Relaxed surfaces of V3Ge7O20 (Cmmm)

Miller indices refer to the conventional cell with roughly a = 6.2 Å, b = 6.2 Å, c = 14.6 Å. A slab's termination, or an adsorbate's site, needn't be the most stable one. Unless it was free, the lattice is the bulk crystal's, which may come from another functional.

A (001) slab (28 Ge, 80 O and 12 V atoms), relaxed in r2SCAN+U with the first 36 atoms held:
120
Lattice="-4.3999 4.4192 0 -4.4385 -4.4192 0 0 0 42.1658" pbc="T T F"
O -3.17 -3.155 5.97
O -5.687 -1.263 5.97
O -3.152 1.264 5.97
O -5.666 3.156 5.97
V -4.419 0 6.133
V -4.399 4.419 6.133
Ge -2.219 -2.209 7.306
Ge -2.199 2.21 7.306
O -7.962 -0.877 7.473
O -3.543 -0.877 7.472
O -5.295 0.877 7.473
O -0.875 0.877 7.471
O -3.084 -3.069 8.848
O -5.774 -1.351 8.848
O -1.355 -1.35 8.848
O -3.064 1.35 8.848
Ge -4.419 0 8.903
Ge 0 0.001 8.903
Ge -2.219 -2.21 10.3
O -3.556 -0.867 10.289
O -5.282 0.867 10.289
O -0.863 0.867 10.289
Ge -2.2 2.21 10.3
O -3.537 3.553 10.289
O -3.076 -3.063 11.763
O -5.781 -1.356 11.763
O -1.362 -1.356 11.763
V -4.419 0 11.763
V 0 0 11.763
O -3.057 1.356 11.763
Ge -2.219 -2.21 13.226
O -3.556 -0.867 13.238
O -5.282 0.867 13.238
O -0.863 0.867 13.238
Ge -2.2 2.21 13.226
O -3.537 3.553 13.238
O -3.085 -3.072 14.665
O -5.773 -1.348 14.665
O -1.354 -1.348 14.665
Ge -4.419 0 14.667
Ge 0 0 14.667
O -3.066 1.348 14.665
Ge -2.219 -2.21 16.103
O -3.556 -0.867 16.095
O -5.282 0.867 16.095
O -0.863 0.867 16.095
Ge -2.2 2.21 16.103
O -3.537 3.553 16.095
O -3.082 -3.069 17.565
O -5.776 -1.35 17.565
O -1.356 -1.35 17.565
V -4.419 0 17.574
V 0 0 17.574
O -3.063 1.35 17.565
Ge -2.219 -2.21 19.028
O -3.534 -0.89 19.03
O -5.305 0.89 19.03
O -0.886 0.89 19.03
Ge -2.2 2.21 19.028
O -3.514 3.53 19.03
O -3.082 -3.069 20.492
O -5.776 -1.35 20.492
O -1.356 -1.35 20.492
V -4.419 0 20.488
V 0 0 20.488
O -3.063 1.35 20.492
Ge -2.219 -2.21 21.953
O -3.557 -0.866 21.966
O -5.282 0.866 21.965
O -0.862 0.866 21.966
Ge -2.2 2.21 21.953
O -3.538 3.553 21.966
O -3.085 -3.072 23.391
O -5.773 -1.347 23.391
O -1.353 -1.347 23.391
Ge -4.419 0 23.397
Ge 0 0 23.397
O -3.066 1.347 23.391
Ge -2.219 -2.21 24.823
O -3.557 -0.866 24.826
O -5.282 0.866 24.826
O -0.863 0.866 24.826
Ge -2.2 2.21 24.823
O -3.537 3.553 24.826
O -3.077 -3.063 26.289
O -5.781 -1.356 26.289
O -1.362 -1.356 26.289
V -4.419 0 26.312
V 0 0 26.312
O -3.057 1.356 26.289
Ge -2.219 -2.21 27.731
Ge -2.2 2.21 27.731
O -3.559 -0.864 27.786
O -5.279 0.864 27.786
O -0.86 0.864 27.786
O -3.54 3.555 27.786
O -3.088 -3.074 29.173
O -5.77 -1.345 29.173
O -1.351 -1.345 29.173
O -3.069 1.345 29.173
Ge -4.419 0 29.25
Ge 0 0 29.25
Ge -2.219 -2.21 30.555
Ge -2.2 2.21 30.555
O -3.552 -0.871 30.671
O -5.286 0.871 30.671
O -0.867 0.871 30.67
O -3.533 3.548 30.671
O -3.116 -3.102 32.019
O -5.743 -1.319 32.019
O -1.324 -1.319 32.019
O -3.096 1.317 32.018
V -4.42 -0.001 32.263
V -0.001 -0.001 32.263
Ge -2.22 -2.21 33.319
Ge -2.201 2.209 33.319
O -3.43 -0.995 33.697
O -5.41 0.993 33.698
O -0.991 0.994 33.698
O -3.411 3.424 33.697

A (001) slab with OH added as an adsorbate (28 Ge, 1 H, 81 O and 12 V atoms, net moment 3 μB), relaxed in r2SCAN+U with the first 36 atoms held:
122
Lattice="-4.3999 4.4192 0 -4.4385 -4.4192 0 0 0 42.1658" pbc="T T F"
O -7.847 -0.994 5.98
O -3.429 -0.993 5.977
O -5.409 0.992 5.973
O -0.989 0.991 5.97
Ge -6.618 2.208 6.335
Ge -2.196 2.206 6.335
V -4.416 -0.003 7.429
V -4.393 4.413 7.429
O -3.114 -3.098 7.645
O -5.742 -1.324 7.645
O -3.093 1.32 7.645
O -5.724 3.096 7.645
O -7.973 -0.867 9.012
O -3.555 -0.866 9.013
O -5.282 0.865 9.013
O -0.862 0.864 9.014
Ge -6.618 2.209 9.086
Ge -2.197 2.207 9.086
O -3.085 -3.071 10.469
O -5.773 -1.348 10.469
O -1.354 -1.348 10.469
Ge -4.419 0 10.468
Ge 0 0 10.468
O -3.066 1.348 10.469
Ge -2.219 -2.21 11.909
O -3.556 -0.867 11.897
O -5.282 0.867 11.897
O -0.863 0.867 11.897
Ge -2.2 2.21 11.909
O -3.537 3.553 11.897
O -3.076 -3.063 13.372
O -5.781 -1.356 13.372
O -1.362 -1.356 13.372
V -4.419 0 13.372
V 0 0 13.372
O -3.057 1.356 13.372
Ge -2.219 -2.209 14.836
O -7.974 -0.865 14.847
O -3.555 -0.865 14.847
O -5.284 0.865 14.847
O -0.864 0.865 14.847
Ge -2.2 2.21 14.836
O -3.087 -3.069 16.275
O -5.771 -1.35 16.274
Ge -4.419 0 16.276
Ge 0 0 16.276
O -3.068 1.35 16.274
O -5.752 3.07 16.275
Ge -2.22 -2.209 17.713
O -7.973 -0.863 17.704
O -3.553 -0.863 17.704
O -5.286 0.863 17.704
O -0.866 0.863 17.704
Ge -2.2 2.21 17.712
O -3.087 -3.064 19.175
O -5.772 -1.355 19.175
V -4.42 0 19.182
V -0.001 0 19.181
O -3.068 1.355 19.174
O -5.752 3.064 19.175
Ge -2.22 -2.209 20.641
O -7.949 -0.886 20.638
O -3.53 -0.886 20.639
O -5.309 0.886 20.639
O -0.89 0.886 20.637
Ge -2.2 2.21 20.638
O -3.087 -3.064 22.104
O -5.771 -1.355 22.102
V -4.42 0 22.095
V 0 0 22.091
O -3.068 1.356 22.102
O -5.752 3.064 22.104
Ge -2.22 -2.209 23.571
O -7.971 -0.863 23.57
O -3.553 -0.862 23.574
O -5.287 0.863 23.573
O -0.868 0.863 23.569
Ge -2.201 2.21 23.565
O -3.089 -3.067 25.008
O -5.77 -1.351 25.002
Ge -4.42 0 25.001
Ge -0.001 0 24.992
O -3.07 1.352 25.002
O -5.751 3.068 25.008
O -7.971 -0.862 26.422
O -3.554 -0.86 26.432
O -5.287 0.861 26.432
O -0.868 0.862 26.421
Ge -2.2 2.21 26.442
Ge -2.22 -2.209 26.459
V -4.438 -4.418 27.88
O -3.083 -3.055 27.918
O -5.775 -1.362 27.903
V -4.421 0.001 27.902
O -3.064 1.362 27.904
O -5.758 3.057 27.919
Ge -2.221 -2.208 29.421
O -7.966 -0.867 29.354
O -3.554 -0.862 29.386
O -5.289 0.864 29.384
O -0.873 0.868 29.354
Ge -2.2 2.21 29.377
Ge -4.437 -4.416 30.741
O -3.083 -3.066 30.837
O -5.768 -1.346 30.811
Ge -4.424 0.001 30.786
O -3.074 1.344 30.809
O -5.751 3.065 30.838
O -7.968 -0.873 32.163
O -0.872 0.876 32.163
O -3.523 -0.885 32.263
O -5.303 0.879 32.267
Ge -2.21 2.204 32.304
Ge -6.607 2.208 32.409
V -4.436 -4.413 33.507
O -5.681 -1.28 33.579
V -4.419 -0.028 33.625
O -3.15 1.27 33.584
O -7.571 1.256 33.714
O -5.656 3.167 33.724
O -4.356 -0.055 35.398
H -3.703 0.582 35.72

A (001) slab with OH added as an adsorbate (28 Ge, 1 H, 81 O and 12 V atoms, net moment 1 μB), relaxed in r2SCAN+U with the first 36 atoms held:
122
Lattice="-4.3999 4.4192 0 -4.4385 -4.4192 0 0 0 42.1658" pbc="T T F"
O -7.847 -0.994 5.98
O -3.429 -0.993 5.977
O -5.409 0.992 5.973
O -0.989 0.991 5.97
Ge -6.618 2.208 6.335
Ge -2.196 2.206 6.335
V -4.416 -0.003 7.429
V -4.393 4.413 7.429
O -3.114 -3.098 7.645
O -5.742 -1.324 7.645
O -3.093 1.32 7.645
O -5.724 3.096 7.645
O -7.973 -0.867 9.012
O -3.555 -0.866 9.013
O -5.282 0.865 9.013
O -0.862 0.864 9.014
Ge -6.618 2.209 9.086
Ge -2.197 2.207 9.086
O -3.085 -3.071 10.469
O -5.773 -1.348 10.469
O -1.354 -1.348 10.469
Ge -4.419 0 10.468
Ge 0 0 10.468
O -3.066 1.348 10.469
Ge -2.219 -2.21 11.909
O -3.556 -0.867 11.897
O -5.282 0.867 11.897
O -0.863 0.867 11.897
Ge -2.2 2.21 11.909
O -3.537 3.553 11.897
O -3.076 -3.063 13.372
O -5.781 -1.356 13.372
O -1.362 -1.356 13.372
V -4.419 0 13.372
V 0 0 13.372
O -3.057 1.356 13.372
Ge -2.219 -2.21 14.836
O -7.975 -0.866 14.847
O -3.556 -0.866 14.847
O -5.282 0.866 14.847
O -0.863 0.866 14.847
Ge -2.2 2.21 14.836
O -3.086 -3.07 16.275
O -5.771 -1.349 16.274
Ge -4.419 0 16.276
Ge 0 0 16.275
O -3.067 1.349 16.274
O -5.752 3.07 16.275
Ge -2.219 -2.209 17.713
O -7.974 -0.865 17.703
O -3.555 -0.865 17.704
O -5.284 0.865 17.704
O -0.865 0.865 17.703
Ge -2.2 2.21 17.712
O -3.084 -3.067 19.175
O -5.773 -1.352 19.174
V -4.419 0 19.182
V 0 0 19.181
O -3.065 1.353 19.174
O -5.754 3.067 19.175
Ge -2.219 -2.209 20.641
O -7.95 -0.887 20.637
O -3.531 -0.887 20.639
O -5.308 0.887 20.639
O -0.889 0.887 20.637
Ge -2.2 2.21 20.638
O -3.084 -3.066 22.104
O -5.773 -1.352 22.101
V -4.419 0 22.095
V 0 0 22.091
O -3.065 1.353 22.101
O -5.754 3.067 22.104
Ge -2.219 -2.209 23.571
O -7.972 -0.864 23.57
O -3.554 -0.864 23.573
O -5.284 0.865 23.573
O -0.866 0.865 23.57
Ge -2.2 2.21 23.564
O -3.087 -3.068 25.007
O -5.77 -1.35 25.002
Ge -4.419 0 25
Ge 0 0 24.992
O -3.068 1.351 25.002
O -5.751 3.069 25.007
O -7.972 -0.864 26.421
O -3.554 -0.862 26.431
O -5.283 0.863 26.431
O -0.866 0.864 26.421
Ge -2.2 2.21 26.442
Ge -2.219 -2.209 26.458
V -4.438 -4.418 27.882
O -3.078 -3.059 27.917
O -5.778 -1.357 27.902
V -4.419 0 27.9
O -3.06 1.359 27.903
O -5.76 3.06 27.918
Ge -6.638 -2.209 29.376
Ge -2.218 -2.209 29.419
O -7.967 -0.868 29.356
O -3.554 -0.865 29.383
O -5.286 0.864 29.383
O -0.87 0.87 29.356
Ge -4.436 -4.416 30.745
O -3.083 -3.064 30.837
O -5.768 -1.347 30.812
Ge -4.422 -0.003 30.785
O -3.076 1.343 30.805
O -5.752 3.068 30.837
O -7.962 -0.871 32.166
O -0.872 0.875 32.166
O -3.528 -0.88 32.262
O -5.304 0.889 32.263
Ge -2.212 2.198 32.302
Ge -2.214 -2.203 32.405
V -4.433 -4.414 33.511
O -5.684 -1.266 33.573
V -4.433 -0.012 33.623
O -3.148 1.271 33.587
O -3.174 -3.158 33.71
O -5.654 3.168 33.718
O -4.42 0.006 35.398
H -3.772 0.648 35.716

A (001) slab with O added as an adsorbate (28 Ge, 81 O and 12 V atoms, net moment 2 μB), relaxed in r2SCAN+U with the first 36 atoms held:
121
Lattice="-4.3999 4.4192 0 -4.4385 -4.4192 0 0 0 42.1658" pbc="T T F"
O -7.847 -0.994 5.98
O -3.429 -0.993 5.977
O -5.409 0.992 5.973
O -0.989 0.991 5.97
Ge -6.618 2.208 6.335
Ge -2.196 2.206 6.335
V -4.416 -0.003 7.429
V -4.393 4.413 7.429
O -3.114 -3.098 7.645
O -5.742 -1.324 7.645
O -3.093 1.32 7.645
O -5.724 3.096 7.645
O -7.973 -0.867 9.012
O -3.555 -0.866 9.013
O -5.282 0.865 9.013
O -0.862 0.864 9.014
Ge -6.618 2.209 9.086
Ge -2.197 2.207 9.086
O -3.085 -3.071 10.469
O -5.773 -1.348 10.469
O -1.354 -1.348 10.469
Ge -4.419 0 10.468
Ge 0 0 10.468
O -3.066 1.348 10.469
Ge -2.219 -2.21 11.909
O -3.556 -0.867 11.897
O -5.282 0.867 11.897
O -0.863 0.867 11.897
Ge -2.2 2.21 11.909
O -3.537 3.553 11.897
O -3.076 -3.063 13.372
O -5.781 -1.356 13.372
O -1.362 -1.356 13.372
V -4.419 0 13.372
V 0 0 13.372
O -3.057 1.356 13.372
Ge -2.22 -2.209 14.836
O -7.975 -0.864 14.846
O -3.555 -0.864 14.847
O -5.284 0.865 14.847
O -0.865 0.865 14.846
Ge -2.201 2.21 14.835
O -3.088 -3.068 16.274
O -5.772 -1.349 16.274
Ge -4.42 0.001 16.276
Ge -0.001 0.001 16.275
O -3.068 1.351 16.274
O -5.753 3.071 16.275
Ge -2.221 -2.208 17.713
O -7.974 -0.862 17.703
O -3.555 -0.862 17.704
O -5.287 0.865 17.704
O -0.868 0.865 17.703
Ge -2.201 2.211 17.711
O -3.088 -3.063 19.175
O -5.773 -1.353 19.174
V -4.421 0.002 19.182
V -0.002 0.002 19.18
O -3.069 1.357 19.173
O -5.753 3.066 19.175
Ge -2.221 -2.208 20.64
O -7.951 -0.884 20.637
O -3.532 -0.884 20.638
O -5.311 0.888 20.639
O -0.892 0.888 20.636
Ge -2.202 2.211 20.637
O -3.09 -3.061 22.103
O -5.773 -1.354 22.1
V -4.421 0.002 22.096
V -0.003 0.002 22.09
O -3.07 1.357 22.1
O -5.754 3.066 22.104
Ge -2.222 -2.207 23.57
O -7.973 -0.861 23.568
O -3.555 -0.86 23.574
O -5.289 0.865 23.573
O -0.87 0.865 23.568
Ge -2.202 2.212 23.561
O -3.092 -3.064 25.006
O -5.772 -1.349 24.999
Ge -4.422 0.003 25.003
Ge -0.003 0.002 24.99
O -3.072 1.354 24.999
O -5.753 3.07 25.006
O -7.974 -0.858 26.419
O -3.555 -0.857 26.434
O -5.29 0.863 26.432
O -0.872 0.865 26.42
Ge -2.204 2.214 26.435
Ge -2.222 -2.207 26.457
O -3.086 -3.052 27.917
O -5.776 -1.36 27.897
V -4.422 0.004 27.909
V -0.006 0.005 27.879
O -3.069 1.368 27.897
O -5.757 3.056 27.918
Ge -6.637 -2.208 29.357
Ge -2.223 -2.207 29.419
O -7.961 -0.862 29.353
O -3.554 -0.852 29.386
O -5.293 0.86 29.397
O -0.879 0.864 29.352
Ge -4.391 4.41 30.744
O -3.108 -3.044 30.833
O -5.766 -1.348 30.801
O -1.357 -1.348 30.834
Ge -4.42 0.001 30.809
O -3.087 1.356 30.794
O -0.86 0.864 32.14
Ge -2.192 2.183 32.248
O -3.516 3.527 32.184
O -3.561 -0.82 32.286
O -5.382 0.891 32.284
Ge -2.26 -2.148 32.403
V -4.44 -4.406 33.523
O -3.046 1.038 33.51
O -3.218 -3.114 33.695
O -5.815 -1.397 33.657
O -1.259 -1.231 33.693
V -4.729 -0.005 33.727
O -4.926 0.552 35.187

A (001) slab with O added as an adsorbate (28 Ge, 81 O and 12 V atoms), relaxed in r2SCAN+U with the first 36 atoms held:
121
Lattice="-4.3999 4.4192 0 -4.4385 -4.4192 0 0 0 42.1658" pbc="T T F"
O -7.847 -0.994 5.98
O -3.429 -0.993 5.977
O -5.409 0.992 5.973
O -0.989 0.991 5.97
Ge -6.618 2.208 6.335
Ge -2.196 2.206 6.335
V -4.416 -0.003 7.429
V -4.393 4.413 7.429
O -3.114 -3.098 7.645
O -5.742 -1.324 7.645
O -3.093 1.32 7.645
O -5.724 3.096 7.645
O -7.973 -0.867 9.012
O -3.555 -0.866 9.013
O -5.282 0.865 9.013
O -0.862 0.864 9.014
Ge -6.618 2.209 9.086
Ge -2.197 2.207 9.086
O -3.085 -3.071 10.469
O -5.773 -1.348 10.469
O -1.354 -1.348 10.469
Ge -4.419 0 10.468
Ge 0 0 10.468
O -3.066 1.348 10.469
Ge -2.219 -2.21 11.909
O -3.556 -0.867 11.897
O -5.282 0.867 11.897
O -0.863 0.867 11.897
Ge -2.2 2.21 11.909
O -3.537 3.553 11.897
O -3.076 -3.063 13.372
O -5.781 -1.356 13.372
O -1.362 -1.356 13.372
V -4.419 0 13.372
V 0 0 13.372
O -3.057 1.356 13.372
Ge -2.219 -2.21 14.836
O -7.974 -0.865 14.847
O -3.555 -0.865 14.847
O -5.283 0.865 14.847
O -0.864 0.865 14.847
Ge -2.2 2.21 14.836
O -3.087 -3.069 16.275
O -5.771 -1.35 16.275
Ge -4.419 0 16.276
Ge 0 0 16.276
O -3.067 1.35 16.275
O -5.752 3.07 16.274
Ge -2.219 -2.21 17.712
O -7.972 -0.863 17.704
O -3.553 -0.863 17.704
O -5.285 0.863 17.704
O -0.866 0.863 17.704
Ge -2.2 2.21 17.713
O -3.086 -3.064 19.175
O -5.771 -1.355 19.175
V -4.419 0 19.181
V 0 0 19.182
O -3.067 1.355 19.176
O -5.752 3.064 19.175
Ge -2.219 -2.209 20.638
O -7.949 -0.886 20.639
O -3.53 -0.886 20.638
O -5.309 0.886 20.638
O -0.889 0.886 20.639
Ge -2.2 2.21 20.64
O -3.087 -3.064 22.102
O -5.771 -1.356 22.104
V -4.419 0 22.092
V 0 0 22.095
O -3.068 1.355 22.104
O -5.751 3.064 22.102
Ge -2.219 -2.209 23.565
O -7.971 -0.862 23.573
O -3.551 -0.863 23.57
O -5.287 0.863 23.57
O -0.867 0.862 23.574
Ge -2.2 2.209 23.57
O -3.089 -3.067 25.003
O -5.769 -1.352 25.007
Ge -4.419 0 24.994
Ge 0 0 25.001
O -3.069 1.352 25.007
O -5.75 3.067 25.003
Ge -2.221 -2.209 26.442
O -7.969 -0.86 26.431
O -3.551 -0.86 26.424
O -5.289 0.861 26.423
O -0.867 0.86 26.431
Ge -6.637 -2.21 26.456
O -3.087 -3.052 27.906
O -5.769 -1.368 27.918
V -4.418 0.005 27.885
O -3.065 1.365 27.915
O -5.753 3.053 27.903
V -4.399 4.417 27.902
Ge -6.631 -2.211 29.413
Ge -2.221 -2.208 29.375
O -7.964 -0.862 29.378
O -3.538 -0.853 29.362
O -0.876 0.846 29.382
O -5.299 0.862 29.362
O -3.125 -3.05 30.804
O -5.741 -1.363 30.834
Ge -4.407 0.01 30.754
O -3.074 1.371 30.835
O -5.756 3.052 30.823
Ge -4.409 4.393 30.79
O -7.924 -0.81 32.22
O -3.514 -0.841 32.213
O -0.913 0.84 32.242
O -5.322 0.87 32.169
Ge -2.277 -2.239 32.281
Ge -6.64 -2.163 32.385
V -4.426 0.057 33.546
V -4.4 -4.295 33.626
O -3.16 -3.064 33.708
O -5.666 -1.243 33.708
O -3.178 1.311 33.674
O -5.454 2.828 33.713
O -1.318 -0.553 34.672

A (001) slab with O added as an adsorbate (28 Ge, 81 O and 12 V atoms), relaxed in r2SCAN+U with the first 36 atoms held:
121
Lattice="-4.3999 4.4192 0 -4.4385 -4.4192 0 0 0 42.1658" pbc="T T F"
O -7.847 -0.994 5.98
O -3.429 -0.993 5.977
O -5.409 0.992 5.973
O -0.989 0.991 5.97
Ge -6.618 2.208 6.335
Ge -2.196 2.206 6.335
V -4.416 -0.003 7.429
V -4.393 4.413 7.429
O -3.114 -3.098 7.645
O -5.742 -1.324 7.645
O -3.093 1.32 7.645
O -5.724 3.096 7.645
O -7.973 -0.867 9.012
O -3.555 -0.866 9.013
O -5.282 0.865 9.013
O -0.862 0.864 9.014
Ge -6.618 2.209 9.086
Ge -2.197 2.207 9.086
O -3.085 -3.071 10.469
O -5.773 -1.348 10.469
O -1.354 -1.348 10.469
Ge -4.419 0 10.468
Ge 0 0 10.468
O -3.066 1.348 10.469
Ge -2.219 -2.21 11.909
O -3.556 -0.867 11.897
O -5.282 0.867 11.897
O -0.863 0.867 11.897
Ge -2.2 2.21 11.909
O -3.537 3.553 11.897
O -3.076 -3.063 13.372
O -5.781 -1.356 13.372
O -1.362 -1.356 13.372
V -4.419 0 13.372
V 0 0 13.372
O -3.057 1.356 13.372
Ge -2.219 -2.21 14.836
O -7.974 -0.865 14.846
O -3.555 -0.865 14.847
O -5.283 0.865 14.847
O -0.864 0.865 14.846
Ge -2.2 2.21 14.836
O -3.087 -3.069 16.274
O -5.771 -1.35 16.274
Ge -4.419 0 16.276
Ge 0 0 16.276
O -3.067 1.35 16.274
O -5.752 3.069 16.275
Ge -2.219 -2.21 17.713
O -7.972 -0.863 17.703
O -3.553 -0.863 17.704
O -5.285 0.863 17.704
O -0.866 0.863 17.703
Ge -2.2 2.21 17.712
O -3.087 -3.064 19.175
O -5.771 -1.355 19.173
V -4.419 0 19.183
V 0 0 19.181
O -3.067 1.355 19.173
O -5.752 3.064 19.175
Ge -2.219 -2.209 20.641
O -7.949 -0.886 20.637
O -3.531 -0.885 20.64
O -5.308 0.885 20.64
O -0.889 0.886 20.637
Ge -2.2 2.21 20.637
O -3.087 -3.063 22.104
O -5.77 -1.355 22.1
V -4.42 0 22.098
V 0 0 22.092
O -3.068 1.355 22.1
O -5.753 3.064 22.104
Ge -2.22 -2.208 23.57
O -7.971 -0.864 23.567
O -3.554 -0.862 23.579
O -5.287 0.864 23.577
O -0.866 0.862 23.567
Ge -2.199 2.209 23.561
O -3.084 -3.064 25.007
O -5.764 -1.349 24.995
Ge -4.421 0.002 25.006
Ge 0 0 24.996
O -3.071 1.346 24.995
O -5.755 3.064 25.007
O -7.967 -0.868 26.404
O -0.871 0.866 26.406
Ge -2.2 2.21 26.434
O -3.561 -0.852 26.462
O -5.272 0.846 26.457
Ge -6.609 2.199 26.455
O -3.077 -3.059 27.886
O -5.768 -1.361 27.88
O -3.068 1.359 27.879
O -5.75 3.046 27.886
V -4.4 4.418 27.877
V -4.402 -0.017 27.957
O -7.963 -0.868 29.31
O -3.561 -0.853 29.274
O -5.263 0.838 29.301
O -0.874 0.867 29.309
Ge -6.605 2.195 29.388
Ge -2.2 2.21 29.384
O -3.092 -3.068 30.742
O -5.75 3.071 30.742
Ge -4.397 4.416 30.728
O -5.752 -1.331 30.755
O -3.088 1.332 30.753
Ge -4.427 0.01 30.919
O -5.3 -3.551 32.114
O -3.525 3.537 32.118
O -3.525 -0.882 32.219
O -5.357 0.924 32.237
Ge -6.625 -2.221 32.361
Ge -2.253 -2.175 32.399
V -8.828 -0.01 33.494
O -5.694 -1.286 33.576
O -3.146 1.286 33.574
O -3.198 -3.154 33.667
O -1.271 -1.234 33.666
V -4.511 0.091 33.794
O -4.751 0.334 35.322

A (001) slab with O added as an adsorbate (28 Ge, 81 O and 12 V atoms, net moment 2 μB), relaxed in r2SCAN+U with the first 36 atoms held:
121
Lattice="-4.3999 4.4192 0 -4.4385 -4.4192 0 0 0 42.1658" pbc="T T F"
O -7.847 -0.994 5.98
O -3.429 -0.993 5.977
O -5.409 0.992 5.973
O -0.989 0.991 5.97
Ge -6.618 2.208 6.335
Ge -2.196 2.206 6.335
V -4.416 -0.003 7.429
V -4.393 4.413 7.429
O -3.114 -3.098 7.645
O -5.742 -1.324 7.645
O -3.093 1.32 7.645
O -5.724 3.096 7.645
O -7.973 -0.867 9.012
O -3.555 -0.866 9.013
O -5.282 0.865 9.013
O -0.862 0.864 9.014
Ge -6.618 2.209 9.086
Ge -2.197 2.207 9.086
O -3.085 -3.071 10.469
O -5.773 -1.348 10.469
O -1.354 -1.348 10.469
Ge -4.419 0 10.468
Ge 0 0 10.468
O -3.066 1.348 10.469
Ge -2.219 -2.21 11.909
O -3.556 -0.867 11.897
O -5.282 0.867 11.897
O -0.863 0.867 11.897
Ge -2.2 2.21 11.909
O -3.537 3.553 11.897
O -3.076 -3.063 13.372
O -5.781 -1.356 13.372
O -1.362 -1.356 13.372
V -4.419 0 13.372
V 0 0 13.372
O -3.057 1.356 13.372
Ge -2.219 -2.21 14.836
O -7.974 -0.865 14.847
O -3.555 -0.865 14.847
O -5.284 0.865 14.847
O -0.864 0.865 14.847
Ge -2.2 2.21 14.835
O -3.087 -3.069 16.275
O -5.771 -1.35 16.274
Ge -4.419 0 16.277
Ge 0 0 16.276
O -3.067 1.35 16.274
O -5.752 3.069 16.275
Ge -2.219 -2.21 17.713
O -7.972 -0.863 17.704
O -3.553 -0.863 17.705
O -5.285 0.863 17.705
O -0.866 0.863 17.704
Ge -2.2 2.21 17.712
O -3.087 -3.064 19.175
O -5.771 -1.355 19.173
V -4.419 0 19.184
V 0 0 19.181
O -3.067 1.355 19.173
O -5.752 3.064 19.175
Ge -2.219 -2.21 20.64
O -7.949 -0.887 20.636
O -3.53 -0.886 20.639
O -5.308 0.885 20.64
O -0.889 0.886 20.636
Ge -2.2 2.209 20.636
O -3.086 -3.063 22.104
O -5.77 -1.355 22.1
V -4.419 0 22.099
O -3.068 1.355 22.1
O -5.752 3.063 22.104
V -4.4 4.419 22.093
Ge -2.22 -2.209 23.57
O -7.972 -0.863 23.568
O -3.553 -0.863 23.58
O -5.286 0.863 23.579
O -0.866 0.862 23.569
Ge -2.2 2.209 23.561
O -3.083 -3.064 25.008
O -5.766 -1.348 24.996
Ge -4.42 0.001 25.008
Ge 0 0 24.997
O -3.072 1.347 24.996
O -5.755 3.063 25.008
O -7.967 -0.867 26.406
O -0.871 0.867 26.407
Ge -2.2 2.21 26.434
O -3.562 -0.851 26.463
O -5.274 0.847 26.46
Ge -6.615 2.205 26.455
O -3.079 -3.056 27.888
O -5.77 -1.36 27.882
V 0 0 27.877
O -3.07 1.361 27.881
O -5.751 3.047 27.888
V -4.412 -0.007 27.96
O -7.964 -0.867 29.313
O -3.565 -0.848 29.279
O -5.268 0.842 29.3
O -0.875 0.867 29.313
Ge -6.613 2.203 29.389
Ge -2.201 2.21 29.384
O -3.092 -3.067 30.744
O -5.75 3.07 30.744
Ge -4.398 4.417 30.729
O -5.754 -1.328 30.755
O -3.091 1.334 30.754
Ge -4.427 0.008 30.924
O -5.301 -3.547 32.116
O -3.529 3.539 32.119
O -3.52 -0.884 32.226
O -5.353 0.918 32.238
Ge -2.246 -2.184 32.397
Ge -2.193 2.203 32.36
V -4.395 4.414 33.496
O -5.694 -1.287 33.574
O -3.145 1.286 33.573
O -3.195 -3.156 33.667
O -1.268 -1.238 33.665
V -4.486 0.065 33.796
O -4.652 0.232 35.344
